Relaxed crystal structures

VTc (Pm-3m), relaxed in PBE:
{"group": "Pm-3m", "cell": {"a": 3.021}, "sites": [["V", "1a", 0, 0, 0], ["Tc", "1b", 0.5, 0.5, 0.5]]}

LaIr (Pm-3m), relaxed in PBE:
{"group": "Pm-3m", "cell": {"a": 3.597}, "sites": [["La", "1a", 0, 0, 0], ["Ir", "1b", 0.5, 0.5, 0.5]]}

AcIr (Pm-3m), relaxed in PBE:
{"group": "Pm-3m", "cell": {"a": 3.714}, "sites": [["Ac", "1a", 0, 0, 0], ["Ir", "1b", 0.5, 0.5, 0.5]]}
